Relaxed crystal structures

Na2GeWO6 (P21/c), relaxed in r2SCAN:
{"group": "P2_1/n", "cell": {"a": 5.269, "b": 5.298, "c": 7.485, "beta": 89.98}, "sites": [["Na", "4e", 0.9967, 0.0209, 0.2497], ["Ge", "2c", 0.5, 0, 0.5], ["W", "2b", 0.5, 0, 0], ["O", "4e", 0.0562, 0.492, 0.2482], ["O", "4e", 0.7191, 0.284, 0.0288], ["O", "4e", 0.7153, 0.2804, 0.4718]]}

Na2GeReO6 (P21/c), relaxed in r2SCAN:
{"group": "P2_1/n", "cell": {"a": 5.26, "b": 5.28, "c": 7.452, "beta": 89.96}, "sites": [["Na", "4e", 0.9949, 0.0264, 0.2488], ["Ge", "2c", 0.5, 0, 0.5], ["Re", "2b", 0.5, 0, 0], ["O", "4e", 0.0676, 0.4932, 0.2456], ["O", "4e", 0.7127, 0.2797, 0.0308], ["O", "4e", 0.7121, 0.2784, 0.4634]]}

Na2GeWO6 (R-3), relaxed in r2SCAN:
{"group": "R-3", "cell": {"a": 5.292, "c": 12.998}, "sites": [["Na", "6c", 0, 0, 0.2499], ["Ge", "3a", 0, 0, 0], ["W", "3b", 0, 0, 0.5], ["O", "18f", 0.0025, 0.4481, 0.7493]]}

Na2GeIrO6 (R3), relaxed in r2SCAN:
{"group": "R3", "cell": {"a": 5.111, "c": 15.723}, "sites": [["Na", "3a", 0, 0, 0.358], ["Na", "3a", 0, 0, 0.6442], ["Ge", "3a", 0, 0, 0.1618], ["Ir", "3a", 0, 0, 0.8389], ["O", "9b", 0.3229, 0.0419, 0.2354], ["O", "9b", 0.3366, 0.2879, 0.1]]}

Na2GeOsO6 (P21/c), relaxed in r2SCAN:
{"group": "P2_1/n", "cell": {"a": 5.214, "b": 5.277, "c": 7.45, "beta": 90.01}, "sites": [["Na", "4e", 0.9937, 0.0344, 0.2496], ["Ge", "2c", 0.5, 0, 0.5], ["Os", "2b", 0.5, 0, 0], ["O", "4e", 0.0695, 0.4848, 0.2489], ["O", "4e", 0.7089, 0.2973, 0.0367], ["O", "4e", 0.7039, 0.2918, 0.4649]]}

Na2GeRuO6 (P1), relaxed in r2SCAN:
{"group": "P1", "cell": {"a": 4.996, "b": 5.166, "c": 5.899, "alpha": 92.68, "beta": 112.79, "gamma": 118.58}, "sites": [["Na", "1a", 0, 0, 0], ["Na", "1a", 0.4237, 0.7037, 0.153], ["Ge", "1a", 0.0308, 0.5171, 0.5502], ["Ru", "1a", 0.3896, 0.1772, 0.592], ["O", "1a", 0.1856, 0.3864, 0.3654], ["O", "1a", 0.251, 0.3313, 0.7821], ["O", "1a", 0.4619, 0.9149, 0.7748], ["O", "1a", 0.5627, 0.1795, 0.3592], ["O", "1a", 0.8625, 0.5392, 0.7793], ["O", "1a", 0.9648, 0.7882, 0.3733]]}

Na2GeRuO6 (C2/c), relaxed in r2SCAN:
{"group": "C2/c", "cell": {"a": 4.993, "b": 9.03, "c": 10.528, "beta": 88.97}, "sites": [["Na", "8f", -0.0083, 0.664, 0.5404], ["Ge", "4e", 0, 0.6718, 0.25], ["Ru", "4e", 0, -0.0044, 0.25], ["O", "8f", 0.7024, 0.0383, 0.3546], ["O", "8f", 0.1181, 0.8341, 0.35], ["O", "8f", 0.2022, 0.1416, 0.3534]]}

Na2RhGeO6 (R3), relaxed in r2SCAN:
{"group": "R3", "cell": {"a": 5.093, "c": 15.713}, "sites": [["Na", "3a", 0, 0, 0.358], ["Na", "3a", 0, 0, 0.6447], ["Ge", "3a", 0, 0, 0.1605], ["Rh", "3a", 0, 0, 0.8387], ["O", "9b", 0.3219, 0.0426, 0.2347], ["O", "9b", 0.3366, 0.2849, 0.0987]]}
